Relaxed structures: amorphous SiO2/HfO2 with an oxide layer of 75% Nb and 25% P

Each slab has the added oxide between SiO2 below and HfO2 above. Learned potentials melted, quenched and relaxed it. DFT then relaxed only its middle, for up to 12 steps.

A slab (Hf24Nb6O116P2Si24), relaxed in r2SCAN:
172
Lattice="10.5 0 0 0 10.5 0 0 0 30" pbc="T T F"
O 1.002 2.716 5.315
O 2.278 7.878 5.336
O 2.104 0.169 5.377
O 9.487 4.816 5.432
O 1.642 5.239 5.443
O 3.65 2.209 5.58
O 10.461 9.365 5.639
Si 2.14 1.703 5.929
Si 0.465 4.179 5.857
Si 1.547 9.244 5.918
O 4.192 6.049 6.022
Si 2.596 6.413 6.041
O 9.032 7.354 6.022
O 7.857 9.764 5.985
O 6.905 5.936 6.08
O 5.622 3.816 6.179
Si 8.516 5.862 6.293
O 6.033 1.217 6.351
Si 4.952 2.414 6.527
Si 9.152 8.893 6.451
Si 5.515 5.344 6.694
Si 6.982 0.121 7.054
O 0.287 3.91 7.447
O 1.738 9.137 7.522
O 2.01 1.713 7.565
O 2.138 6.531 7.596
O 8.753 5.523 7.857
O 6.092 9.52 7.883
O 8.085 0.843 8.037
O 4.447 2.524 8.078
O 9.304 9.105 8.086
O 5.449 5.414 8.33
O 3.814 0.083 8.445
Si 2.284 7.912 8.419
Si 9.769 4.477 8.547
Si 3.244 1.565 8.608
O 3.886 8.082 8.667
Si 4.805 9.402 8.854
Si 8.947 10.36 9.059
O 8.913 3.332 9.287
O 0.113 5.307 9.622
O 1.488 7.798 9.796
O 10.305 0.248 9.914
O 2.75 2.071 10.034
Si 5.398 5.116 9.971
O 5.329 9.475 10.348
O 7.898 10.122 10.275
O 4.117 4.213 10.431
O 6.814 4.462 10.432
Si 8.149 3.579 10.707
O 5.172 6.427 10.944
Si 2.942 3.311 11.073
Si 0.225 4.994 11.195
O 7.747 2.133 11.255
O 1.56 4.094 11.362
Si 1.396 7.664 11.398
Si 0.133 10.499 11.523
Si 7.851 0.569 11.607
O 9.301 4.311 11.645
O 0.481 6.424 11.907
O 0.678 9.016 11.889
Si 5.232 9.831 11.903
O 1.287 1.001 12.012
O 2.897 7.434 11.96
O 3.828 0.08 12.056
Si 4.446 7.067 12.247
O 6.526 0.14 12.418
O 9.261 0.277 12.358
O 3.28 2.593 12.495
Si 2.744 1.076 12.706
O 5.225 8.426 12.695
O 6.065 2.961 13.516
O 4.541 6.283 13.691
O 2.59 0.588 14.232
P 5.627 2.872 14.896
O 4.931 1.534 15.379
Nb 4.807 7.178 15.371
O 3.799 8.673 15.402
O 4.791 4.105 15.453
O 10.048 0.683 15.566
O 6.512 7.689 15.666
O 9.032 8.751 15.735
Nb 3.08 0.072 15.97
O 6.768 2.962 16.051
O 7.576 0.201 16.175
P 9.039 10.246 16.163
O 2.305 1.735 16.733
O 1.613 9.857 16.664
O 7.279 5.563 16.837
Nb 8.266 7.294 16.882
O 4.587 6.126 17.037
Nb 5.788 4.529 17.143
Hf 6.07 1.125 17.157
O 9.731 6.375 17.264
O 4.52 10.346 17.388
Nb 0.71 1.155 17.521
O 9.658 2.4 17.715
O 9.503 10.207 17.654
O 5.167 2.802 17.918
O 8.2 7.946 18.639
O 6.355 0.714 19.12
O 1.122 2.316 19.091
O 5.739 4.888 19.146
O 1.047 10.488 19.06
O 8.428 4.532 19.205
O 3.116 8.136 19.201
O 0.387 4.682 19.318
O 3.184 4.659 19.317
O 5.599 8.066 19.27
O 0.288 7.941 19.397
O 3.525 1.164 19.519
Nb 9.676 2.999 19.524
Hf 9.671 6.246 19.507
Hf 4.229 6.452 19.56
Hf 9.699 9.641 19.597
Hf 4.351 9.791 19.553
Hf 4.232 2.992 19.756
O 9.133 1.095 19.907
Hf 1.774 1.107 20.754
Hf 1.717 4.616 20.845
Hf 7.027 4.63 20.778
Hf 6.84 8.042 20.82
Hf 1.75 8.15 20.818
Hf 7.292 1.008 20.868
O 8.1 6.425 20.857
O 8.139 9.575 20.91
O 8.111 2.922 20.973
O 2.84 6.408 21.058
O 2.906 9.83 21.055
O 2.821 2.903 21.216
O 5.637 2.907 21.164
O 5.522 6.329 21.243
O 5.607 9.842 21.237
O 0.27 2.896 21.278
O 0.298 6.277 21.287
O 0.353 9.828 21.313
O 1.465 1.1 22.927
O 6.712 1.096 22.915
O 1.468 4.598 22.934
O 6.715 4.603 22.918
O 1.465 8.093 22.927
O 6.713 8.095 22.922
O 4.185 1.088 23.116
O 9.441 1.099 23.117
O 4.19 4.591 23.124
O 9.442 4.595 23.121
O 4.189 8.089 23.122
O 9.44 8.096 23.115
Hf 0.058 2.847 23.416
Hf 5.301 2.84 23.399
Hf 0.059 6.346 23.412
Hf 5.307 6.341 23.41
Hf 0.056 9.846 23.407
Hf 5.303 9.841 23.404
Hf 2.721 1.088 24.512
Hf 7.968 1.095 24.501
Hf 2.724 4.588 24.517
Hf 7.968 4.595 24.504
Hf 2.721 8.087 24.513
Hf 7.971 8.095 24.504
O 1.429 2.84 24.891
O 3.873 2.835 24.934
O 6.676 2.848 24.867
O 9.116 2.844 24.937
O 1.429 6.347 24.889
O 3.872 6.337 24.94
O 6.678 6.346 24.883
O 9.118 6.347 24.93
O 1.429 9.845 24.878
O 3.872 9.838 24.937
O 9.118 9.845 24.93
O 6.677 9.851 24.873

A slab (Hf24Nb6O116P2Si24), relaxed in r2SCAN:
172
Lattice="10.5 0 0 0 10.5 0 0 0 30" pbc="T T F"
O 3.56 4.599 5.301
O 1.228 3.155 5.503
O 5.62 2.829 5.627
O 6.222 5.467 5.555
O 1.014 5.761 5.653
O 0.452 0.403 5.898
Si 5.069 4.354 5.947
O 6.392 0.08 6.011
Si 2.032 4.522 5.952
O 8.871 6.285 5.968
O 6.923 8.059 6.076
O 0.21 8.219 6.158
Si 7.275 6.494 6.31
Si 0.953 1.858 6.464
Si 10.4 6.647 6.455
Si 6.131 1.59 6.579
Si 10.399 9.663 6.831
Si 7.186 9.444 6.891
O 8.786 9.761 7.001
O 2.431 1.623 7.074
O 7.603 1.926 7.138
O 10.278 2.245 7.518
O 4.848 4.446 7.554
O 2.263 4.556 7.564
O 5.017 1.381 7.732
O 8.531 4.134 7.894
O 7.056 6.276 7.901
Si 8.781 2.547 8.026
O 0.083 6.417 8.065
Si 3.51 1.493 8.266
O 0.661 9.747 8.276
O 6.623 9.384 8.426
Si 3.548 4.322 8.523
Si 7.683 5.137 8.832
O 3.064 0.186 9.075
O 3.448 2.837 9.171
O 8.79 2.046 9.544
Si 10.299 6.248 9.625
O 3.561 5.431 9.65
O 8.74 5.911 9.819
O 6.695 4.438 9.904
Si 0.518 9.27 9.863
Si 6.253 9.594 10.028
O 0.196 7.711 10.2
O 0.64 4.993 10.269
O 9.736 10.123 10.332
O 7.145 0.345 10.492
Si 8.689 0.817 10.586
O 4.731 9.815 10.63
Si 3.209 10.416 10.65
O 1.85 9.515 10.811
O 6.725 8.309 10.905
Si 3.861 5.532 11.224
O 4.478 7.003 11.396
Si 6.524 4.558 11.535
O 3.08 1.182 11.677
O 4.907 4.397 11.72
Si 1.077 4.718 11.813
Si 5.943 7.393 11.973
O 8.991 1.352 12.057
O 2.513 5.4 12.063
O 6.84 6.051 12.121
O 1.247 3.134 12.26
O 7.399 3.524 12.372
O 0.021 5.667 12.618
Si 2.398 2.08 12.873
Nb 7.792 1.918 13.437
O 5.56 8.028 13.432
O 6.253 1.191 13.56
O 3.417 3.008 13.726
O 0.266 8.326 13.734
O 1.694 0.8 13.803
Si 10.326 6.735 13.827
O 3.005 8.644 14.214
O 8.762 0.249 14.399
O 3.954 6.092 14.396
O 8.882 6.405 14.431
Si 4.332 7.677 14.449
Nb 1.437 9.62 14.647
O 6.103 4.368 14.72
O 1.041 6.252 14.86
O 8.447 2.881 15.034
Nb 4.295 4.287 15.067
Hf 7.939 4.907 15.407
O 2.068 4.17 15.749
P 8.719 10.124 15.76
O 10.12 4.445 15.894
O 4.919 8.046 15.931
O 7.741 8.957 15.88
P 0.947 5.205 15.971
O 10.188 9.681 16.111
O 3.955 2.408 16.186
O 1.996 9.858 16.437
O 0.734 1.879 16.467
O 8.339 0.674 16.847
O 4.472 4.912 16.816
O 7.492 6.396 16.814
Hf 9.371 2.589 16.953
Nb 6.445 7.908 17.024
Nb 2.417 2.555 17.079
O 7.929 3.974 17.233
O 1.126 5.93 17.257
Nb 0.906 10.27 18.067
O 6.796 9.16 18.392
O 2.26 1.259 18.547
O 2.563 3.855 18.465
O 5.599 7.024 18.544
O 10.032 3.87 18.614
O 9.847 1.333 18.683
Hf 4.431 5.257 18.848
O 6.639 1.589 18.895
O 9.857 9.341 18.873
Hf 8.2 5.042 18.987
O 9.736 6.435 18.983
O 2.793 6.459 19.069
O 1.891 9.2 19.113
Hf 8.042 0.199 19.151
O 6.271 4.522 19.152
Hf 1.025 5.413 19.26
Hf 6.16 2.799 20.343
O 4.271 3.843 20.301
Hf 6.154 8.065 20.323
O 4.529 9.14 20.35
Hf 2.773 2.433 20.381
Hf 9.952 2.604 20.392
Hf 2.992 7.937 20.415
Hf 9.52 7.884 20.361
O 8.214 3.767 20.488
O 1.117 3.916 20.63
O 7.921 9.171 20.594
O 7.889 6.611 20.653
O 4.601 6.597 20.835
O 0.965 6.917 20.796
O 1.033 1.318 20.882
O 8.273 1.271 20.857
O 4.495 1.46 20.851
O 2.776 2.527 22.479
O 6.279 2.53 22.476
O 9.77 2.533 22.48
O 2.792 7.776 22.472
O 6.285 7.779 22.472
O 9.778 7.781 22.479
O 2.781 0.001 22.668
O 6.285 0.004 22.667
O 9.783 0.003 22.671
O 2.784 5.249 22.672
O 6.284 5.251 22.675
O 9.784 5.255 22.682
Hf 1.032 1.117 22.962
Hf 4.532 1.118 22.957
Hf 8.032 1.122 22.959
Hf 1.037 6.364 22.962
Hf 4.536 6.367 22.959
Hf 8.033 6.37 22.964
Hf 2.782 3.78 24.065
Hf 6.281 3.781 24.064
Hf 9.78 3.781 24.069
Hf 2.787 9.029 24.057
Hf 6.285 9.032 24.057
Hf 9.784 9.033 24.062
O 1.026 2.485 24.435
O 4.531 2.487 24.432
O 8.025 2.488 24.437
O 1.041 7.735 24.429
O 4.54 7.737 24.43
O 8.03 7.74 24.436
O 1.036 4.927 24.494
O 4.53 4.93 24.49
O 8.031 4.931 24.494
O 1.034 10.176 24.488
O 4.534 10.18 24.482
O 8.036 10.182 24.485

A slab (Hf24Nb6O116P2Si24), relaxed in r2SCAN:
172
Lattice="10.5 0 0 0 10.5 0 0 0 30" pbc="T T F"
O 8.038 7.598 5.314
O 9.515 9.741 5.337
O 1.297 8.131 5.4
O 1.614 5.299 5.517
O 1.598 0.231 5.564
O 8.597 4.931 5.7
O 2.584 2.646 5.814
O 6.602 9.758 5.793
Si 8.099 9.102 5.944
Si 0.568 9.525 5.897
Si 1.216 6.733 6.24
O 4.185 0.449 6.275
O 0.085 3.268 6.312
Si 1.607 3.85 6.322
Si 8.619 6.443 6.278
Si 2.69 1.112 6.397
O 10.165 6.702 6.68
Si 9.147 3.828 6.775
O 7.977 2.748 6.941
Si 5.559 10.349 6.933
O 0.426 9.484 7.524
O 2.138 6.81 7.575
O 8.351 9.051 7.556
O 6.371 1.012 7.68
O 7.773 6.522 7.651
O 2.039 4.202 7.84
O 2.243 1.185 7.966
O 9.152 0.88 8.141
Si 7.746 1.691 8.137
O 5.19 9.317 8.165
O 9.245 4.48 8.284
Si 9.56 9.828 8.311
Si 2.451 5.575 8.588
Si 8.066 5.465 8.831
O 4.051 5.562 8.834
O 6.657 4.666 8.911
O 4.262 2.926 9.214
Si 2.946 1.839 9.329
Si 5.074 4.425 9.473
O 7.702 2.271 9.647
Si 5.875 9.248 9.648
O 6.948 8.077 9.791
O 9.484 9.114 9.775
O 1.556 5.722 9.98
O 8.752 6.389 9.965
O 1.728 2.566 10.114
O 6.676 0.034 10.28
O 3.213 0.518 10.28
Si 8.459 7.96 10.338
O 4.613 8.917 10.547
Si 7.182 1.437 10.931
O 5.175 4.756 11.056
Si 3.745 9.942 11.406
O 5.952 2.299 11.493
Si 1.095 5.645 11.569
Si 1.778 2.706 11.725
O 8.541 8.044 11.955
O 8.312 1.316 12.119
O 3.333 2.63 12.141
O 1.189 4.128 12.112
O 10.1 6.021 12.097
O 4.796 7.041 12.223
Si 5.669 5.678 12.296
O 7.294 5.784 12.293
O 4.624 0.32 12.42
O 2.163 6.502 12.395
O 2.892 8.945 12.371
O 0.79 1.628 12.466
Si 4.742 1.923 12.485
Si 8.687 6.585 12.689
Si 3.356 7.455 12.882
Nb 9.69 1.532 13.464
O 5.195 5.019 13.726
O 5.186 2.353 13.953
O 8.746 6.665 14.3
O 3.553 7.168 14.49
O 9.777 0.155 14.635
O 2.729 1.113 14.587
O 9.539 2.958 14.594
O 6.197 7.187 14.835
O 5.194 10.475 15.198
Nb 4.757 5.922 15.333
Nb 4.128 1.692 15.376
Nb 7.683 6.817 15.911
O 4.773 3.784 15.956
O 7.533 0.292 16.24
O 8.276 4.963 16.346
O 8.455 8.368 16.473
P 6.057 10.479 16.474
Nb 9.628 3.699 16.587
O 3.16 5.368 16.643
Nb 9.494 10.21 16.637
O 2.779 2.701 16.707
O 0.448 4.829 16.872
O 5.934 5.949 16.896
O 0.4 9.153 16.95
O 10.152 1.704 16.987
P 3.613 3.945 16.987
O 5.46 1.317 17.113
O 5.798 9.181 17.202
O 4.147 3.867 18.44
O 9.395 3.639 18.563
O 9.389 10.359 18.592
O 9.656 7.064 18.808
O 1.643 7.067 18.914
O 4.42 7.18 18.9
O 1.466 0.138 18.981
O 4.324 0.075 19.024
O 1.459 3.558 19.002
O 6.649 3.6 18.967
O 6.949 7.158 18.968
O 6.833 0.158 19.083
Hf 0.343 1.833 19.066
Hf 0.364 5.411 19.102
Hf 5.664 5.532 19.094
Hf 0.388 8.749 19.098
Hf 5.601 1.77 19.223
Hf 5.545 8.879 19.281
Hf 8.25 0.049 20.449
Hf 2.918 0.107 20.434
O 9.361 1.832 20.413
Hf 8.136 3.608 20.37
Hf 3.03 7.108 20.41
Hf 8.318 7.091 20.414
O 4.1 2.036 20.524
Hf 2.89 3.655 20.457
O 4.156 5.289 20.531
O 9.405 5.258 20.549
O 9.442 8.861 20.604
O 1.588 5.377 20.848
O 6.88 5.378 20.83
O 1.609 8.841 20.818
O 4.109 8.846 20.768
O 1.581 1.857 20.882
O 6.864 1.887 20.904
O 6.894 8.856 20.898
O 2.754 0.113 22.538
O 8.005 0.113 22.542
O 2.752 3.613 22.54
O 8.004 3.612 22.544
O 2.754 7.113 22.537
O 8.006 7.111 22.543
O 0.226 0.113 22.731
O 5.476 0.113 22.735
O 0.224 3.613 22.735
O 5.474 3.611 22.734
O 0.225 7.113 22.734
O 5.478 7.111 22.734
Hf 1.34 1.864 23.022
Hf 6.592 1.863 23.027
Hf 1.339 5.364 23.021
Hf 6.591 5.361 23.025
Hf 1.341 8.863 23.019
Hf 6.592 8.862 23.024
Hf 4.004 0.111 24.124
Hf 9.257 0.111 24.125
Hf 4.003 3.61 24.125
Hf 9.254 3.612 24.128
Hf 4.005 7.111 24.122
Hf 9.255 7.112 24.127
O 2.709 1.864 24.497
O 7.961 1.864 24.502
O 10.402 1.861 24.548
O 2.708 5.367 24.495
O 5.149 5.36 24.547
O 7.959 5.364 24.501
O 10.402 5.363 24.549
O 2.71 8.866 24.494
O 5.151 8.861 24.547
O 7.96 8.865 24.5
O 10.403 8.863 24.547
O 5.151 1.861 24.552

A slab (Hf24Nb6O116P2Si24), relaxed in r2SCAN:
172
Lattice="10.5 0 0 0 10.5 0 0 0 30" pbc="T T F"
O 3.55 8.438 5.232
O 6.117 7.909 5.294
O 0.806 8.001 5.427
O 8.722 7.001 5.465
O 2.307 5.9 5.674
O 5.354 0.035 5.892
O 6.654 5.325 5.935
Si 2.321 7.546 5.855
Si 4.986 8.916 5.919
Si 7.18 6.887 6.025
O 6.625 2.439 6.296
Si 10.06 7.42 6.331
Si 6.469 0.862 6.816
O 7.717 10.283 6.76
O 0.992 3.598 6.868
Si 6.401 3.985 6.877
Si 1.484 5.181 6.922
O 0.138 6.085 7.092
O 4.889 4.062 7.447
O 9.618 8.591 7.383
O 7.299 7.582 7.51
O 2.421 7.739 7.469
O 4.834 8.659 7.525
Si 8.091 9.01 7.748
O 7.447 4.266 8.077
O 2.571 5.163 8.148
Si 1.266 2.675 8.202
O 0.709 1.144 8.315
Si 3.432 8.661 8.32
O 2.777 10.134 8.312
O 6.251 1.048 8.441
O 2.889 2.609 8.393
Si 3.678 4.028 8.514
O 10.404 3.459 8.967
Si 8.763 3.742 9.118
Si 1.536 0.121 9.292
O 8.244 9.435 9.308
O 8.226 2.292 9.62
O 3.545 7.71 9.638
Si 6.773 1.635 9.827
O 4.131 4.879 9.876
O 0.436 9.583 9.86
O 9.658 7.341 10.117
O 8.694 4.879 10.261
Si 9.5 8.954 10.272
O 5.667 2.674 10.487
Si 3.481 6.275 10.464
O 2.311 0.768 10.554
O 1.955 5.868 10.973
O 6.645 0.623 11.119
Si 9.158 6.155 11.097
O 4.228 6.77 11.801
O 9.014 9.254 11.804
Si 5.708 1.784 11.892
O 7.876 6.716 11.952
Si 2.837 0.5 12.079
O 5.734 8.787 12.126
O 10.322 5.832 12.185
O 3.195 9.407 12.231
O 4.233 1.321 12.351
P 1.374 5.745 12.449
Si 4.251 8.206 12.565
Nb 7.471 8.409 12.657
O 1.618 1.032 12.982
O 6.689 2.475 12.963
O 9.42 1.777 13.103
O 1.683 4.464 13.138
O 1.84 6.978 13.22
Si 0.319 1.419 13.886
Si 8.02 2.157 13.895
O 4.257 7.814 14.128
O 7.218 8.101 14.375
O 7.645 0.775 14.671
O 0.044 0.078 14.76
O 8.299 3.482 14.771
O 0.578 2.645 14.875
O 3.276 2.861 15.211
Nb 2.557 7.008 15.233
O 6.262 5.061 15.309
O 3.483 5.283 15.26
O 5.423 9.999 15.448
Nb 1.78 3.98 15.498
O 1.449 8.671 15.451
O 5.792 2.128 15.735
O 1.137 5.899 15.653
Si 6.488 0.667 15.848
Hf 5.534 8.111 15.829
Nb 4.856 3.773 15.893
Si 7.74 4.574 15.865
P 0.307 9.59 15.928
O 8.792 5.836 15.984
O 9.479 8.828 16.025
O 3.755 7.568 16.586
O 6.896 7.497 17.127
O 7.101 0.248 17.238
Nb 8.947 7.267 17.238
O 0.722 10.341 17.179
O 1.602 3.753 17.275
O 7.524 3.908 17.3
O 4.733 3.88 17.623
O 0.157 7.553 17.878
O 8.479 6.166 18.751
O 5.508 1.785 18.936
O 8.213 8.832 18.912
O 5.463 8.98 18.922
O 2.778 1.93 18.951
O 0.33 2.08 18.986
Hf 6.585 3.518 19.045
O 2.877 5.453 19.045
O 2.475 8.926 19.027
Hf 1.556 0.317 19.052
O 7.996 1.913 19.144
O 0.404 5.256 19.103
Hf 6.727 0.18 19.209
O 5.879 5.502 19.195
Nb 1.442 3.644 19.34
Hf 1.583 7.019 19.271
Hf 6.648 7.319 19.323
O 10.482 10.496 20.284
Hf 4.129 1.87 20.484
Hf 9.382 1.895 20.472
Hf 4.25 5.45 20.514
Hf 9.365 5.432 20.501
Hf 4.026 8.98 20.478
O 0.032 7.28 20.605
Hf 9.298 8.887 20.582
O 5.168 3.619 20.677
O 7.939 3.906 20.742
O 5.217 0.147 20.78
O 10.495 3.646 20.809
O 5.184 7.287 20.782
O 2.652 0.223 20.903
O 2.617 3.652 20.899
O 7.989 0.106 20.955
O 2.703 7.191 20.983
O 7.927 7.196 20.993
O 3.811 1.954 22.614
O 9.06 1.952 22.612
O 3.812 5.443 22.612
O 9.06 5.449 22.611
O 3.814 8.944 22.608
O 9.066 8.946 22.611
O 1.281 1.947 22.803
O 6.532 1.949 22.806
O 1.282 5.446 22.803
O 6.533 5.446 22.808
O 1.286 8.947 22.81
O 6.537 8.945 22.8
Hf 2.398 0.198 23.093
Hf 7.65 0.199 23.088
Hf 2.401 3.698 23.094
Hf 7.65 3.698 23.094
Hf 2.401 7.196 23.09
Hf 7.653 7.196 23.094
Hf 5.063 1.947 24.199
Hf 10.312 1.947 24.197
Hf 5.064 5.445 24.2
Hf 10.315 5.446 24.197
Hf 5.066 8.944 24.192
Hf 10.313 8.946 24.199
O 0.957 0.198 24.622
O 3.767 0.199 24.563
O 6.208 0.194 24.613
O 9.014 0.201 24.565
O 0.961 3.694 24.62
O 3.768 3.704 24.573
O 6.212 3.693 24.624
O 9.018 3.704 24.57
O 0.963 7.194 24.62
O 3.77 7.197 24.562
O 6.213 7.198 24.62
O 9.02 7.199 24.569

A slab (Hf24Nb6O116P2Si24), relaxed in r2SCAN:
172
Lattice="10.5 0 0 0 10.5 0 0 0 30" pbc="T T F"
O 10.174 3.996 5.228
O 0.719 6.55 5.296
O 10.313 9.225 5.389
O 7.575 3.194 5.53
O 9.475 1.37 5.62
O 2.319 4.42 5.607
O 6.128 1.006 5.706
Si 9.132 2.937 5.937
O 4.923 3.544 5.881
Si 0.816 5 5.861
Si 0.765 8.012 6
O 4.152 6.164 6.149
O 2.261 8.677 6.06
Si 6.217 2.586 6.207
Si 10.264 0.127 6.273
O 5.412 8.695 6.283
Si 3.755 4.588 6.38
O 3.888 0.28 6.46
O 1.303 0.606 6.489
Si 5.433 10.312 6.601
Si 2.505 10.096 6.862
Si 4.936 7.294 7.025
O 9.269 3.171 7.541
O 0.504 5.069 7.459
O 6.242 6.45 7.473
O 0.287 7.834 7.544
O 9.679 10.195 7.736
O 6.409 2.52 7.833
O 3.454 4.271 7.943
O 8.171 8.088 7.894
O 6.099 10.469 8.083
Si 9.75 4.507 8.326
O 4.032 7.667 8.33
Si 9.619 8.668 8.294
O 8.523 5.543 8.452
Si 7.463 6.754 8.465
O 2.544 9.824 8.454
Si 6.594 1.3 8.894
Si 3.207 8.65 9.306
O 8.142 1.229 9.382
Si 3.453 3.994 9.549
O 2.209 2.913 9.818
O 10.37 4.279 9.796
O 9.733 8.699 9.887
O 6.907 7.048 9.977
O 5.673 1.32 10.214
O 4.942 3.674 10.205
O 2.045 7.979 10.21
O 4.24 9.388 10.276
O 2.996 5.302 10.419
Si 0.817 3.264 10.649
Si 8.689 1.526 10.887
O 10.232 2.084 10.976
Si 5.833 2.636 11.153
O 7.507 2.594 11.423
Si 9.431 9.051 11.436
O 8.817 0.057 11.624
Si 6.862 7.425 11.559
Si 1.748 8.021 11.808
Si 4.425 9.336 11.861
O 1.426 3.953 12.014
Si 2.476 5.216 11.967
O 8.347 7.959 11.988
O 5.847 8.594 12.046
O 0.385 8.844 12.161
O 6.295 6.12 12.349
O 1.575 6.506 12.337
O 4.434 0.272 12.537
O 3.122 8.566 12.506
O 5.161 2.666 12.608
O 3.788 5.173 12.937
Si 5.22 5.718 13.509
Nb 4.691 1.442 14.036
O 1.915 0.159 14.422
O 5.996 4.643 14.421
O 4.875 7.026 14.448
O 6.226 1.848 14.979
O 3.421 2.442 14.957
O 4.792 10.119 15.006
Nb 4.409 8.45 15.61
O 9.997 0.066 15.868
Hf 6.598 3.578 15.912
O 8.724 3.297 15.978
O 2.611 8.532 16.041
Nb 1.426 10.156 15.985
O 9.652 5.543 16.519
O 8.21 8.527 16.548
O 0.763 3.614 16.61
P 9.808 4.015 16.761
Hf 2.98 2.765 16.897
O 4.787 3.91 16.983
O 6.887 5.31 17.004
O 2.001 1.026 17.086
O 5.405 8.197 17.13
Hf 8.202 6.727 17.324
Nb 8.853 10.145 17.261
O 7.322 0.669 17.39
O 4.463 1.401 17.59
O 0.354 8.869 17.75
O 7.049 3.021 18.28
O 9.502 3.863 18.349
O 9.879 1.181 18.509
Nb 5.91 1.409 18.676
O 2.518 3.755 18.684
Hf 5.612 4.832 18.673
O 6.858 6.808 18.897
O 3.593 9.29 18.875
O 9.376 6.67 19.015
O 4.273 6.348 19.052
O 1.358 6.438 19.099
O 8.836 9.375 19.124
Hf 5.277 8.214 19.198
Hf 0.697 4.58 19.391
Nb 0.223 8.135 19.428
O 4.989 3.011 19.533
O 6.074 10.104 19.451
P 0.148 1.107 19.807
O 0.973 10.312 19.93
O 1.037 2.313 20.077
Hf 8.202 3.207 20.067
O 7.036 4.756 20.318
O 7.16 1.516 20.448
Hf 3.237 3.102 20.566
Hf 2.926 6.404 20.604
Hf 8.042 6.598 20.625
Hf 2.922 9.819 20.577
Hf 7.768 10 20.684
O 1.66 8.136 20.768
O 3.798 1.14 20.95
O 9.598 4.595 20.872
O 6.851 8.207 20.924
O 9.585 1.07 20.961
O 1.804 4.697 21.002
O 4.277 4.791 21.109
O 9.51 8.116 21.094
O 4.198 8.162 21.072
O 3.084 2.946 22.709
O 8.335 2.948 22.713
O 3.076 6.432 22.712
O 8.326 6.432 22.713
O 3.083 9.936 22.71
O 8.335 9.936 22.711
O 0.359 2.938 22.903
O 5.609 2.941 22.906
O 0.352 6.434 22.908
O 5.602 6.44 22.912
O 0.359 9.932 22.9
O 5.605 9.937 22.907
Hf 4.494 1.19 23.195
Hf 9.745 1.185 23.193
Hf 4.488 4.689 23.198
Hf 9.735 4.685 23.199
Hf 4.489 8.187 23.199
Hf 9.74 8.183 23.196
Hf 1.826 2.937 24.291
Hf 7.077 2.94 24.296
Hf 1.821 6.433 24.295
Hf 7.072 6.438 24.299
Hf 1.825 9.933 24.291
Hf 7.075 9.937 24.293
O 0.678 1.183 24.718
O 3.117 1.189 24.66
O 5.928 1.189 24.721
O 8.368 1.19 24.66
O 0.671 4.684 24.725
O 3.112 4.686 24.669
O 5.921 4.689 24.727
O 8.362 4.689 24.674
O 0.674 8.186 24.724
O 3.113 8.185 24.666
O 5.924 8.192 24.729
O 8.365 8.185 24.664
